Relaxed crystal structures

BaC2O2N2 (R-3c), relaxed in r2SCAN:
{"group": "R-3c", "cell": {"a": 7.101, "c": 40.666}, "sites": [["Ba", "6a", 0, 0, 0.25], ["Ba", "12c", 0, 0, 0.1498], ["C", "36f", 0.038, 0.2023, 0.4621], ["O", "36f", 0.0068, 0.2685, 0.703], ["N", "36f", 0.039, 0.2107, 0.5385]]}

LiOCN (R3m), relaxed in r2SCAN:
{"group": "R3m", "cell": {"a": 3.236, "c": 14.248}, "sites": [["Li", "3a", 0, 0, 0], ["N", "3a", 0, 0, 0.4075], ["C", "3a", 0, 0, 0.4905], ["O", "3a", 0, 0, 0.5757]]}

NaOCN (R3m), relaxed in r2SCAN:
{"group": "R3m", "cell": {"a": 3.58, "c": 15.059}, "sites": [["Na", "3a", 0, 0, 0], ["N", "3a", 0, 0, 0.4176], ["C", "3a", 0, 0, 0.4961], ["O", "3a", 0, 0, 0.577]]}

Y2O2(CN2) (P-3m1), relaxed in r2SCAN:
{"group": "P-3m1", "cell": {"a": 3.708, "c": 8.18}, "sites": [["Y", "2d", "1/3", "2/3", 0.1774], ["O", "2d", "1/3", "2/3", 0.8967], ["N", "2c", 0, 0, 0.35], ["C", "1b", 0, 0, 0.5]]}

Lu2O2(CN2) (P-3m1), relaxed in r2SCAN:
{"group": "P-3m1", "cell": {"a": 3.614, "c": 8.097}, "sites": [["Lu", "2d", "1/3", "2/3", 0.1762], ["O", "2d", "1/3", "2/3", 0.8974], ["N", "2c", 0, 0, 0.3485], ["C", "1b", 0, 0, 0.5]]}

RuC2O2Cl2 (C2/c), relaxed in r2SCAN:
{"group": "C2/c", "cell": {"a": 7.497, "b": 15.131, "c": 6.018, "beta": 127.06}, "sites": [["Ru", "4e", 0, 0.0664, 0.25], ["Cl", "8f", 0.2265, 0.0529, 0.7467], ["C", "8f", 0.8178, 0.1527, 0.2337], ["O", "8f", 0.7034, 0.2068, 0.2158]]}

Ru(CO)2(CN)2 (R-3m), relaxed in r2SCAN:
{"group": "R-3m", "cell": {"a": 7.442, "c": 34.537}, "sites": [["Ru", "3a", 0, 0, 0], ["Ru", "6c", 0, 0, 0.4198], ["C", "18h", 0.1286, 0.2572, 0.0331], ["N", "18h", 0.2042, 0.4084, 0.0515], ["C", "18h", 0.4562, 0.9124, 0.1169], ["O", "18h", 0.5291, 0.0582, 0.1354]]}

Zn2(CO3)(OH)2 (P21/c), relaxed in r2SCAN:
{"group": "P2_1/a", "cell": {"a": 9.352, "b": 12.115, "c": 3.155, "beta": 91.7}, "sites": [["Zn", "4e", 0.5073, 0.2944, 0.8572], ["Zn", "4e", 0.2276, 0.3961, 0.3673], ["O", "4e", 0.1333, 0.1382, 0.3728], ["O", "4e", 0.337, 0.2353, 0.3838], ["O", "4e", 0.3378, 0.0609, 0.6045], ["O", "4e", 0.0933, 0.3521, 0.8656], ["O", "4e", 0.3732, 0.417, 0.8809], ["C", "4e", 0.2715, 0.1436, 0.4521], ["H", "4e", 0.0095, 0.3993, 0.813], ["H", "4e", 0.4056, 0.4917, 0.8288]]}

OsC3O3F2 (P31), relaxed in r2SCAN:
{"group": "P3_1", "cell": {"a": 8.912, "c": 7.877}, "sites": [["Os", "3a", 0.2041, 0.083, 0], ["F", "3a", -0.0265, 0.0081, 0.1299], ["F", "3a", 0.1035, 0.8299, -0.0017], ["C", "3a", 0.268, 0.3213, 0.9978], ["O", "3a", 0.303, 0.463, 0.9918], ["C", "3a", 0.3407, 0.1182, 0.1926], ["O", "3a", 0.4247, 0.1327, 0.3077], ["C", "3a", 0.3926, 0.133, 0.8611], ["O", "3a", 0.507, 0.1647, 0.7735]]}

OsC3O3Cl2 (P31), relaxed in r2SCAN:
{"group": "P3_1", "cell": {"a": 8.789, "c": 9.557}, "sites": [["Os", "3a", 0.226, 0.1008, 0], ["Cl", "3a", 0.9359, -0.0025, 0.1128], ["Cl", "3a", 0.1435, 0.7972, 0.9966], ["C", "3a", 0.2771, 0.3394, 0.9991], ["O", "3a", 0.3082, 0.4813, 0.9917], ["C", "3a", 0.3477, 0.1248, 0.1682], ["O", "3a", 0.4258, 0.132, 0.2656], ["C", "3a", 0.4273, 0.1561, 0.8948], ["O", "3a", 0.5477, 0.1877, 0.8288]]}

OsC3O3Cl2 (P31), relaxed in PBE0:
{"group": "P3_1", "cell": {"a": 9.189, "c": 9.739}, "sites": [["Os", "3a", 0.2125, 0.0918, 0], ["Cl", "3a", 0.9448, 0.9883, 0.1254], ["Cl", "3a", 0.1377, 0.8034, 0.9937], ["C", "3a", 0.2612, 0.3204, 1.0003], ["O", "3a", 0.292, 0.4556, 0.993], ["C", "3a", 0.3393, 0.1189, 0.1602], ["O", "3a", 0.4193, 0.1301, 0.2524], ["C", "3a", 0.401, 0.1471, 0.8895], ["O", "3a", 0.5135, 0.1793, 0.822]]}

OsC3O3ClF (P31), relaxed in PBE0:
{"group": "P3_1", "cell": {"a": 9.484, "c": 7.922}, "sites": [["Os", "3a", 0.2039, 0.0711, 0], ["F", "3a", 1.0103, 0.0246, 0.159], ["Cl", "3a", 0.1171, 0.7933, 1.0453], ["C", "3a", 0.2563, 0.2914, 0.9601], ["O", "3a", 0.2891, 0.4212, 0.9317], ["C", "3a", 0.3637, 0.1351, 0.1675], ["O", "3a", 0.4627, 0.168, 0.2653], ["C", "3a", 0.359, 0.0937, 0.8406], ["O", "3a", 0.4523, 0.1071, 0.7428]]}
